Relaxed structures from a DFT study of these cases:
- tetrakis(dimethylamido)hafnium adsorbed on a full inhibitor layer of acetic acid (bound by AcOH → C2H3O2* + ½ H2; 5.6 per nm²) on bare TiN(100)
- the reaction Hf(NMe2)4 → C8H23HfN4* + H* (by C-H scission, on the surface's metal atoms; Hf(NMe2)4 = tetrakis(dimethylamido)hafnium) at a full inhibitor layer of acetic acid (bound by AcOH → C2H3O2* + ½ H2; 5.6 per nm²) on bare TiN(100)
- the reaction [C2H3O2]* + Hf(NMe2)4 → NMe2* + [C2H3O2]Hf(NMe2)3* (Hf(NMe2)4 = tetrakis(dimethylamido)hafnium) at a full inhibitor layer of acetic acid (bound by AcOH → C2H3O2* + ½ H2; 5.6 per nm²) on bare TiN(100)
- tetrakis(dimethylamido)hafnium adsorbed on a full inhibitor layer of acetic acid (bound by AcOH → C2H3O2* + ½ H2; 5.6 per nm²), less one molecule per cell, on bare TiN(100)
- the reaction [C2H3O2]* + Hf(NMe2)4 → NMe2* + [C2H3O2]Hf(NMe2)3* (Hf(NMe2)4 = tetrakis(dimethylamido)hafnium) at a full inhibitor layer of acetic acid (bound by AcOH → C2H3O2* + ½ H2; 5.6 per nm²), less one molecule per cell, on bare TiN(100)

They can include metastable forms and reference structures, such as a clean host or a free molecule. Learned potentials proposed many of the starting structures, and made any amorphous part.

A slab (C28H54HfN84O20Ti80), relaxed in r2SCAN+rVV10 with the first 80 atoms held:
267
Lattice="13.3585 0 0 0 13.3585 0 0 0 30" pbc="T T F"
N 0 0 6
N 6.679 0 6
Ti 4.676 0.668 6
Ti 11.355 0.668 6
N 2.672 1.336 6
N 9.351 1.336 6
Ti 0.668 2.004 6
Ti 7.347 2.004 6
N 5.343 2.672 6
N 12.023 2.672 6
Ti 3.34 3.34 6
Ti 10.019 3.34 6
N 1.336 4.008 6
N 8.015 4.008 6
Ti 6.011 4.676 6
Ti 12.691 4.676 6
N 4.008 5.343 6
N 10.687 5.343 6
Ti 2.004 6.011 6
Ti 8.683 6.011 6
N 0 6.679 6
N 6.679 6.679 6
Ti 4.676 7.347 6
Ti 11.355 7.347 6
N 2.672 8.015 6
N 9.351 8.015 6
Ti 0.668 8.683 6
Ti 7.347 8.683 6
N 5.343 9.351 6
N 12.023 9.351 6
Ti 3.34 10.019 6
Ti 10.019 10.019 6
N 1.336 10.687 6
N 8.015 10.687 6
Ti 6.011 11.355 6
Ti 12.691 11.355 6
N 4.008 12.023 6
N 10.687 12.023 6
Ti 2.004 12.691 6
Ti 8.683 12.691 6
Ti 0 0 8.112
Ti 6.679 0 8.112
N 4.676 0.668 8.112
N 11.355 0.668 8.112
Ti 2.672 1.336 8.112
Ti 9.351 1.336 8.112
N 0.668 2.004 8.112
N 7.347 2.004 8.112
Ti 5.343 2.672 8.112
Ti 12.023 2.672 8.112
N 3.34 3.34 8.112
N 10.019 3.34 8.112
Ti 1.336 4.008 8.112
Ti 8.015 4.008 8.112
N 6.011 4.676 8.112
N 12.691 4.676 8.112
Ti 4.008 5.343 8.112
Ti 10.687 5.343 8.112
N 2.004 6.011 8.112
N 8.683 6.011 8.112
Ti 0 6.679 8.112
Ti 6.679 6.679 8.112
N 4.676 7.347 8.112
N 11.355 7.347 8.112
Ti 2.672 8.015 8.112
Ti 9.351 8.015 8.112
N 0.668 8.683 8.112
N 7.347 8.683 8.112
Ti 5.343 9.351 8.112
Ti 12.023 9.351 8.112
N 3.34 10.019 8.112
N 10.019 10.019 8.112
Ti 1.336 10.687 8.112
Ti 8.015 10.687 8.112
N 6.011 11.355 8.112
N 12.691 11.355 8.112
Ti 4.008 12.023 8.112
Ti 10.687 12.023 8.112
N 2.004 12.691 8.112
N 8.683 12.691 8.112
Ti 4.678 0.673 10.223
Ti 11.355 0.664 10.227
Ti 0.66 2.009 10.227
Ti 7.357 1.994 10.22
Ti 3.339 3.346 10.224
Ti 10.025 3.34 10.226
N 8.017 4.003 10.249
Ti 6.011 4.676 10.208
Ti 12.692 4.676 10.249
Ti 1.998 6.011 10.23
Ti 8.683 6.007 10.223
Ti 11.364 7.343 10.228
Ti 4.665 7.358 10.222
Ti 0.668 8.688 10.23
Ti 7.345 8.678 10.224
Ti 3.341 10.026 10.233
Ti 10.012 10.008 10.221
Ti 6.011 11.354 10.217
Ti 12.691 11.354 10.218
Ti 2.011 12.7 10.222
Ti 8.682 12.684 10.231
N 0.002 0.001 10.254
N 2.671 1.344 10.254
N 9.355 1.331 10.256
N 5.347 2.672 10.25
N 12.021 2.672 10.265
N 1.334 4.008 10.263
N 4.005 5.349 10.25
N 10.69 5.343 10.26
N 0.002 6.68 10.266
N 6.675 6.68 10.25
N 2.667 8.02 10.259
N 9.352 8.007 10.257
N 5.342 9.353 10.257
N 12.021 9.35 10.256
N 1.339 10.693 10.256
N 8.014 10.683 10.253
N 4.009 12.027 10.255
N 10.684 12.017 10.253
N 6.681 13.356 10.255
N 6.011 4.676 12.237
N 6.012 11.355 12.248
N 12.691 11.356 12.248
N 11.366 0.632 12.294
N 4.67 0.705 12.285
N 0.645 1.992 12.296
N 7.364 1.975 12.287
N 3.372 3.358 12.292
N 10.006 3.358 12.289
Ti 8.015 4.004 12.349
N 2.016 5.993 12.297
N 8.65 5.992 12.286
N 4.659 7.377 12.289
N 11.376 7.359 12.3
N 7.354 8.646 12.285
N 0.656 8.721 12.296
N 9.99 9.993 12.287
N 2.033 12.716 12.286
Ti 9.354 1.318 12.367
Ti 2.68 1.357 12.362
Ti 5.36 2.682 12.355
Ti 12.009 2.669 12.387
Ti 1.33 4 12.382
N 12.691 4.676 12.392
Ti 4.007 5.346 12.352
Ti 10.695 5.349 12.374
Ti 0.014 6.682 12.388
Ti 6.662 6.67 12.355
Ti 2.67 8.033 12.372
Ti 9.344 7.991 12.369
Ti 5.342 9.36 12.37
Ti 12.018 9.359 12.365
N 3.344 10.033 12.362
Ti 1.34 10.705 12.366
Ti 8.012 10.671 12.362
Ti 4.014 12.039 12.365
Ti 10.68 12.008 12.36
N 8.68 12.678 12.359
Ti 0 13.352 12.36
Ti 6.684 13.352 12.365
O 9.675 1.448 14.376
O 2.589 1.686 14.386
O 11.689 2.446 14.396
O 5.705 2.82 14.392
O 1.574 3.694 14.396
O 7.717 3.824 14.363
O 4.303 5.537 14.369
O 10.433 5.62 14.38
O 6.315 6.541 14.394
O 0.319 6.936 14.409
O 9.413 7.623 14.396
O 2.34 7.919 14.38
O 5.704 9.485 14.394
O 11.824 9.669 14.382
O 7.732 10.454 14.375
O 1.225 11.06 14.392
O 10.813 11.677 14.377
O 4.303 12.261 14.382
O 0.208 13.065 14.381
O 6.332 13.228 14.386
C 6.757 3.245 14.95
C 9.78 6.541 14.945
C 10.714 1.869 14.96
C 2.186 2.743 14.958
C 5.255 6.132 14.951
C 1.282 7.538 14.961
C 6.758 9.896 14.958
C 11.259 10.647 14.954
C 0.823 12.118 14.953
C 5.283 12.816 14.957
C 10.816 1.648 16.439
C 2.516 2.889 16.414
C 6.914 3.016 16.425
H 12.574 4.167 16.399
C 9.382 6.333 16.376
C 5.079 6.411 16.416
H 8.301 6.463 16.445
C 1.181 7.852 16.426
C 6.888 9.686 16.439
C 11.093 10.556 16.444
C 1.142 12.295 16.41
H 2.102 12.819 16.449
C 5.174 13.025 16.441
H 7.442 2.064 16.537
H 3.59 3.083 16.473
H 4.596 7.391 16.487
H 4.631 0.605 16.59
H 11.724 1.072 16.629
H 7.433 8.747 16.579
H 1.509 8.88 16.581
H 10.305 9.824 16.639
H 9.663 5.337 16.714
H 9.948 1.105 16.805
H 0.166 7.706 16.783
H 5.949 2.935 16.922
H 1.972 3.719 16.857
H 7.527 3.796 16.874
H 4.424 5.671 16.873
H 6.036 6.462 16.932
H 5.912 9.598 16.911
H 12.011 10.187 16.901
H 7.475 10.487 16.887
H 1.256 11.335 16.908
H 10.803 11.517 16.865
H 4.601 12.221 16.899
H 0.392 12.911 16.902
H 6.158 13.117 16.895
H 2.309 1.963 16.95
H 10.918 2.606 16.956
H 12.012 5.742 16.953
H 9.854 7.084 17.013
H 1.86 7.197 16.979
C 12.623 4.881 17.232
H 0.307 5.224 17.3
H 13.054 2.412 18.114
H 11.66 8.291 18.256
N 12.175 4.302 18.487
H 9.196 8.443 18.689
H 9.516 2.307 18.839
C 13.026 3.196 18.884
H 0.706 3.519 19.056
H 7.822 2.691 19.174
H 12.614 7.171 19.231
C 11.728 7.821 19.248
C 8.833 2.667 19.607
N 10.535 7.063 19.57
C 9.358 7.894 19.63
H 12.669 2.737 19.812
H 8.468 7.289 19.814
Hf 10.923 5.094 19.891
H 11.923 8.62 19.981
N 9.245 3.966 20.077
H 8.813 1.928 20.424
H 9.431 8.647 20.429
H 7.347 4.671 20.723
C 8.361 4.481 21.106
H 8.74 5.431 21.506
N 11.847 4.915 21.705
H 12.582 6.88 21.813
H 11.234 2.922 21.962
H 8.273 3.788 21.956
C 12.598 5.947 22.383
C 11.835 3.685 22.466
H 0.293 5.661 22.527
H 12.848 3.275 22.605
H 12.184 6.164 23.379
H 11.406 3.831 23.47

A slab (C28H54HfN84O20Ti80), relaxed in r2SCAN+rVV10 with the first 80 atoms held:
267
Lattice="13.3585 0 0 0 13.3585 0 0 0 30" pbc="T T F"
N 0 0 6
N 6.679 0 6
Ti 4.676 0.668 6
Ti 11.355 0.668 6
N 2.672 1.336 6
N 9.351 1.336 6
Ti 0.668 2.004 6
Ti 7.347 2.004 6
N 5.343 2.672 6
N 12.023 2.672 6
Ti 3.34 3.34 6
Ti 10.019 3.34 6
N 1.336 4.008 6
N 8.015 4.008 6
Ti 6.011 4.676 6
Ti 12.691 4.676 6
N 4.008 5.343 6
N 10.687 5.343 6
Ti 2.004 6.011 6
Ti 8.683 6.011 6
N 0 6.679 6
N 6.679 6.679 6
Ti 4.676 7.347 6
Ti 11.355 7.347 6
N 2.672 8.015 6
N 9.351 8.015 6
Ti 0.668 8.683 6
Ti 7.347 8.683 6
N 5.343 9.351 6
N 12.023 9.351 6
Ti 3.34 10.019 6
Ti 10.019 10.019 6
N 1.336 10.687 6
N 8.015 10.687 6
Ti 6.011 11.355 6
Ti 12.691 11.355 6
N 4.008 12.023 6
N 10.687 12.023 6
Ti 2.004 12.691 6
Ti 8.683 12.691 6
Ti 0 0 8.112
Ti 6.679 0 8.112
N 4.676 0.668 8.112
N 11.355 0.668 8.112
Ti 2.672 1.336 8.112
Ti 9.351 1.336 8.112
N 0.668 2.004 8.112
N 7.347 2.004 8.112
Ti 5.343 2.672 8.112
Ti 12.023 2.672 8.112
N 3.34 3.34 8.112
N 10.019 3.34 8.112
Ti 1.336 4.008 8.112
Ti 8.015 4.008 8.112
N 6.011 4.676 8.112
N 12.691 4.676 8.112
Ti 4.008 5.343 8.112
Ti 10.687 5.343 8.112
N 2.004 6.011 8.112
N 8.683 6.011 8.112
Ti 0 6.679 8.112
Ti 6.679 6.679 8.112
N 4.676 7.347 8.112
N 11.355 7.347 8.112
Ti 2.672 8.015 8.112
Ti 9.351 8.015 8.112
N 0.668 8.683 8.112
N 7.347 8.683 8.112
Ti 5.343 9.351 8.112
Ti 12.023 9.351 8.112
N 3.34 10.019 8.112
N 10.019 10.019 8.112
Ti 1.336 10.687 8.112
Ti 8.015 10.687 8.112
N 6.011 11.355 8.112
N 12.691 11.355 8.112
Ti 4.008 12.023 8.112
Ti 10.687 12.023 8.112
N 2.004 12.691 8.112
N 8.683 12.691 8.112
Ti 4.677 0.673 10.223
Ti 11.355 0.664 10.229
Ti 0.66 2.01 10.228
Ti 7.356 1.994 10.22
N 5.347 2.672 10.25
Ti 3.338 3.346 10.224
Ti 10.025 3.339 10.227
N 8.017 4.003 10.249
Ti 6.011 4.676 10.207
Ti 12.691 4.676 10.25
Ti 1.997 6.012 10.23
Ti 8.684 6.007 10.223
N 6.675 6.679 10.25
Ti 11.363 7.342 10.229
Ti 4.665 7.357 10.222
Ti 0.668 8.687 10.231
Ti 7.345 8.678 10.224
Ti 3.341 10.025 10.234
Ti 10.013 10.008 10.221
Ti 6.011 11.354 10.217
Ti 12.691 11.354 10.218
Ti 2.01 12.7 10.221
Ti 8.682 12.684 10.232
N 0.002 0.001 10.254
N 2.671 1.344 10.254
N 9.355 1.331 10.256
N 12.021 2.672 10.265
N 1.333 4.009 10.264
N 4.005 5.348 10.251
N 10.69 5.342 10.261
N 0.002 6.679 10.266
N 2.668 8.02 10.259
N 9.352 8.007 10.257
N 12.021 9.35 10.255
N 5.342 9.353 10.257
N 1.339 10.692 10.256
N 8.014 10.683 10.253
N 4.009 12.026 10.255
N 10.684 12.017 10.253
N 6.681 13.356 10.254
N 6.011 4.676 12.238
N 6.012 11.355 12.25
N 12.691 11.355 12.249
N 11.366 0.632 12.295
N 4.67 0.704 12.285
N 0.645 1.992 12.298
N 7.364 1.974 12.287
N 3.372 3.358 12.292
N 10.005 3.358 12.292
Ti 8.013 4.003 12.349
N 2.016 5.992 12.298
N 8.65 5.992 12.287
N 4.659 7.377 12.29
N 11.376 7.359 12.302
N 7.354 8.646 12.286
N 0.656 8.72 12.296
N 9.99 9.992 12.288
N 2.033 12.716 12.287
Ti 9.354 1.32 12.367
Ti 2.678 1.356 12.362
Ti 5.359 2.681 12.353
Ti 12.01 2.669 12.388
Ti 1.332 4 12.382
N 12.691 4.675 12.392
Ti 4.009 5.347 12.352
Ti 10.693 5.348 12.376
Ti 0.013 6.682 12.388
Ti 6.663 6.67 12.353
Ti 2.67 8.032 12.373
Ti 9.345 7.992 12.368
Ti 5.342 9.359 12.369
Ti 12.019 9.358 12.364
N 3.344 10.033 12.363
Ti 1.34 10.705 12.365
Ti 8.011 10.671 12.362
Ti 4.014 12.038 12.364
Ti 10.681 12.007 12.36
N 8.68 12.677 12.36
Ti 0.001 13.352 12.36
Ti 6.683 13.351 12.364
O 9.676 1.447 14.378
O 2.592 1.685 14.385
O 11.69 2.444 14.398
O 5.702 2.818 14.391
O 1.579 3.693 14.396
O 7.713 3.823 14.361
O 4.307 5.538 14.37
O 10.433 5.625 14.384
O 6.319 6.541 14.391
O 0.319 6.932 14.407
O 9.414 7.63 14.396
O 2.34 7.916 14.38
O 5.703 9.485 14.394
O 11.821 9.665 14.38
O 7.731 10.456 14.375
O 1.223 11.059 14.392
O 10.808 11.672 14.378
O 4.303 12.263 14.383
O 0.207 13.064 14.381
O 6.331 13.231 14.385
C 6.752 3.249 14.949
C 10.716 1.864 14.962
C 2.192 2.743 14.957
C 5.263 6.128 14.95
C 9.793 6.555 14.951
C 1.283 7.531 14.961
C 6.753 9.905 14.959
C 11.248 10.637 14.954
C 0.817 12.116 14.954
C 5.283 12.819 14.957
C 10.823 1.633 16.439
C 2.528 2.889 16.412
C 6.907 3.039 16.427
H 12.596 4.123 16.411
C 5.097 6.397 16.419
C 9.437 6.371 16.397
C 1.184 7.838 16.427
C 6.875 9.717 16.444
C 11.059 10.53 16.439
C 1.127 12.285 16.413
C 5.17 13.034 16.439
H 3.606 3.064 16.467
H 8.377 6.594 16.524
H 4.61 7.373 16.5
H 2.097 12.788 16.463
H 4.578 0.583 16.586
H 11.721 1.037 16.617
H 7.501 2.13 16.554
H 7.464 8.809 16.604
H 1.456 8.884 16.575
H 10.297 9.766 16.615
H 9.652 5.353 16.72
H 9.948 1.102 16.808
H 0.182 7.64 16.797
H 5.945 2.898 16.917
H 1.999 3.728 16.854
H 7.46 3.865 16.873
H 4.451 5.65 16.877
H 6.06 6.449 16.925
H 5.898 9.59 16.906
H 11.984 10.192 16.907
H 7.417 10.552 16.887
H 1.216 11.321 16.911
H 10.729 11.476 16.863
H 4.641 12.203 16.905
H 0.384 12.915 16.901
H 6.15 13.178 16.889
H 2.305 1.967 16.95
H 10.949 2.584 16.963
H 12.035 5.695 16.982
H 10.007 7.071 17.012
H 1.906 7.225 16.972
C 12.655 4.836 17.246
H 0.341 5.183 17.296
H 13.085 2.356 18.101
H 11.827 8.335 18.333
N 12.229 4.25 18.505
H 9.364 8.438 18.739
H 9.413 2.479 18.767
C 13.078 3.134 18.879
H 0.764 3.446 19.036
H 7.765 2.959 19.206
H 12.79 7.181 19.26
C 11.904 7.83 19.308
C 8.787 2.821 19.591
N 10.715 7.059 19.606
C 9.531 7.88 19.675
H 12.731 2.671 19.809
Hf 11.045 5.082 19.945
H 8.647 7.262 19.851
N 9.316 4.042 20.147
H 12.102 8.603 20.067
H 8.738 2.018 20.345
H 9.594 8.625 20.485
H 7.493 4.84 20.889
C 8.499 4.551 21.231
N 12.008 4.862 21.735
H 8.958 5.441 21.683
H 12.932 6.748 21.751
H 8.376 3.809 22.036
H 11.213 2.948 22.07
C 12.875 5.837 22.354
C 11.91 3.656 22.528
H 0.542 5.453 22.478
H 12.884 3.151 22.631
H 12.516 6.127 23.355
H 11.546 3.868 23.546

A slab (C26H51HfN84O18Ti80), relaxed in r2SCAN+rVV10 with the first 80 atoms held:
260
Lattice="13.3585 0 0 0 13.3585 0 0 0 27.5" pbc="T T F"
N 0 0 6
N 6.679 0 6
Ti 4.676 0.668 6
Ti 11.355 0.668 6
N 2.672 1.336 6
N 9.351 1.336 6
Ti 0.668 2.004 6
Ti 7.347 2.004 6
N 5.343 2.672 6
N 12.023 2.672 6
Ti 3.34 3.34 6
Ti 10.019 3.34 6
N 1.336 4.008 6
N 8.015 4.008 6
Ti 6.011 4.676 6
Ti 12.691 4.676 6
N 4.008 5.343 6
N 10.687 5.343 6
Ti 2.004 6.011 6
Ti 8.683 6.011 6
N 0 6.679 6
N 6.679 6.679 6
Ti 4.676 7.347 6
Ti 11.355 7.347 6
N 2.672 8.015 6
N 9.351 8.015 6
Ti 0.668 8.683 6
Ti 7.347 8.683 6
N 5.343 9.351 6
N 12.023 9.351 6
Ti 3.34 10.019 6
Ti 10.019 10.019 6
N 1.336 10.687 6
N 8.015 10.687 6
Ti 6.011 11.355 6
Ti 12.691 11.355 6
N 4.008 12.023 6
N 10.687 12.023 6
Ti 2.004 12.691 6
Ti 8.683 12.691 6
Ti 0 0 8.112
Ti 6.679 0 8.112
N 4.676 0.668 8.112
N 11.355 0.668 8.112
Ti 2.672 1.336 8.112
Ti 9.351 1.336 8.112
N 0.668 2.004 8.112
N 7.347 2.004 8.112
Ti 5.343 2.672 8.112
Ti 12.023 2.672 8.112
N 3.34 3.34 8.112
N 10.019 3.34 8.112
Ti 1.336 4.008 8.112
Ti 8.015 4.008 8.112
N 6.011 4.676 8.112
N 12.691 4.676 8.112
Ti 4.008 5.343 8.112
Ti 10.687 5.343 8.112
N 2.004 6.011 8.112
N 8.683 6.011 8.112
Ti 0 6.679 8.112
Ti 6.679 6.679 8.112
N 4.676 7.347 8.112
N 11.355 7.347 8.112
Ti 2.672 8.015 8.112
Ti 9.351 8.015 8.112
N 0.668 8.683 8.112
N 7.347 8.683 8.112
Ti 5.343 9.351 8.112
Ti 12.023 9.351 8.112
N 3.34 10.019 8.112
N 10.019 10.019 8.112
Ti 1.336 10.687 8.112
Ti 8.015 10.687 8.112
N 6.011 11.355 8.112
N 12.691 11.355 8.112
Ti 4.008 12.023 8.112
Ti 10.687 12.023 8.112
N 2.004 12.691 8.112
N 8.683 12.691 8.112
Ti 4.674 0.67 10.22
Ti 11.367 0.651 10.241
N 2.674 1.343 10.249
N 9.355 1.331 10.241
Ti 0.673 2.007 10.227
Ti 7.341 1.997 10.216
N 5.345 2.672 10.247
N 12.022 2.673 10.247
Ti 3.345 3.35 10.22
Ti 10.017 3.358 10.237
Ti 6.02 4.676 10.213
Ti 2 6.012 10.231
Ti 8.682 6.003 10.226
Ti 11.359 7.338 10.231
Ti 4.665 7.357 10.225
Ti 0.666 8.687 10.232
Ti 7.347 8.679 10.226
Ti 3.34 10.023 10.235
Ti 10.017 10.016 10.224
Ti 6.011 11.353 10.216
Ti 12.691 11.356 10.221
Ti 2.002 12.698 10.222
Ti 8.676 12.671 10.233
N 0.003 0.002 10.254
N 1.336 4.009 10.263
N 8.016 4.001 10.253
Ti 12.696 4.686 10.252
N 4.01 5.35 10.252
N 10.689 5.345 10.262
N 0.003 6.683 10.263
N 6.675 6.68 10.253
N 2.666 8.02 10.261
N 9.352 8.008 10.257
N 12.02 9.349 10.258
N 5.342 9.352 10.257
N 1.338 10.691 10.257
N 8.013 10.68 10.252
N 4.006 12.024 10.251
N 10.684 12.018 10.255
N 6.679 13.355 10.252
Ti 9.354 1.314 12.231
N 6.014 4.674 12.246
N 6.009 11.354 12.244
N 12.689 11.358 12.248
N 4.669 0.701 12.279
N 0.652 1.998 12.306
N 7.363 1.969 12.29
Ti 5.362 2.675 12.35
Ti 12.014 2.678 12.258
N 3.376 3.358 12.28
N 2.019 5.991 12.295
N 8.65 5.989 12.29
N 4.66 7.379 12.289
N 11.376 7.359 12.303
N 7.354 8.648 12.288
N 0.655 8.719 12.299
N 9.989 9.995 12.289
N 2.033 12.715 12.282
Ti 13.355 0.002 12.364
N 11.352 0.667 12.383
Ti 2.681 1.355 12.351
N 10.014 3.328 12.367
Ti 1.351 4.001 12.377
Ti 8.019 3.987 12.364
N 12.694 4.673 12.39
Ti 4.016 5.348 12.354
Ti 10.682 5.348 12.377
Ti 0.006 6.675 12.382
Ti 6.672 6.666 12.356
Ti 2.661 8.036 12.377
Ti 9.343 8.001 12.365
Ti 5.344 9.358 12.368
Ti 12.019 9.356 12.367
N 3.34 10.029 12.365
Ti 1.339 10.705 12.368
Ti 8.015 10.678 12.36
Ti 4.004 12.035 12.353
Ti 10.685 12.017 12.369
N 8.679 12.685 12.369
Ti 6.671 13.349 12.361
O 2.638 1.679 14.379
O 5.663 2.846 14.391
O 1.668 3.707 14.401
O 7.695 3.811 14.392
O 4.303 5.566 14.377
O 10.433 5.662 14.391
O 6.317 6.564 14.395
O 0.317 6.872 14.391
O 9.424 7.671 14.39
O 2.325 7.882 14.398
O 5.709 9.498 14.395
O 11.825 9.657 14.391
O 7.734 10.475 14.377
O 1.223 11.054 14.389
O 10.828 11.67 14.378
O 4.262 12.251 14.377
O 0.218 13.062 14.372
O 6.288 13.218 14.369
H 11.457 2.896 14.616
C 5.238 6.2 14.947
C 5.24 12.808 14.947
H 13.123 2.316 14.977
C 2.255 2.735 14.96
C 6.662 3.361 14.968
C 9.852 6.626 14.964
C 1.305 7.405 14.973
C 6.759 9.917 14.959
C 11.262 10.635 14.961
C 0.815 12.107 14.953
H 9.589 1.132 15.112
H 11.743 1.342 15.43
C 12.102 2.381 15.365
H 8.974 12.893 15.562
C 8.979 0.594 15.848
H 7.948 0.953 15.754
H 12.115 5.017 15.878
C 2.47 2.816 16.443
C 9.632 6.529 16.446
C 5.014 6.592 16.378
H 4.447 7.527 16.351
C 6.887 9.718 16.442
C 11.058 10.562 16.446
C 1.073 12.28 16.419
C 5.171 13.007 16.434
C 6.64 3.448 16.47
H 0.291 4.396 16.452
C 1.272 7.451 16.474
H 1.911 12.979 16.506
H 5.192 0.723 16.634
N 12.023 3.053 16.648
H 8.558 6.601 16.636
H 7.432 8.781 16.591
H 10.101 10.058 16.61
H 3.265 2.14 16.75
H 2.692 3.842 16.735
C 12.572 4.393 16.652
H 7.01 4.424 16.784
H 10.017 5.591 16.836
H 1.788 6.563 16.85
H 0.244 7.426 16.831
H 1.797 8.333 16.836
H 4.269 12.564 16.849
H 1.542 2.514 16.937
H 7.324 2.698 16.877
H 5.637 3.276 16.858
H 4.417 5.844 16.896
H 5.955 6.77 16.895
H 10.115 7.372 16.943
H 5.911 9.637 16.916
H 11.844 9.977 16.921
H 7.476 10.521 16.883
H 1.346 11.337 16.887
H 10.995 11.565 16.869
H 6.057 12.576 16.902
H 0.212 12.739 16.908
N 9.505 0.801 17.184
H 12.397 4.854 17.628
Hf 11.084 1.838 17.964
H 8.625 12.421 18.025
C 8.671 0.154 18.178
H 7.636 0.53 18.158
H 9.012 3.833 18.172
H 1.172 0.469 18.868
N 12.409 0.605 18.918
H 0.513 2.112 18.963
H 12.875 11.899 19.05
H 9.056 0.328 19.191
C 9.306 3.892 19.225
H 11.155 12.297 19.171
C 0.364 1.082 19.299
H 9.552 4.945 19.436
C 12.158 12.639 19.44
N 10.423 3.012 19.492
H 8.42 3.635 19.829
H 0.495 1.067 20.392
H 12.239 12.616 20.538
C 10.83 3.058 20.877
H 11.659 2.371 21.052
H 11.154 4.068 21.173
H 10.008 2.776 21.554
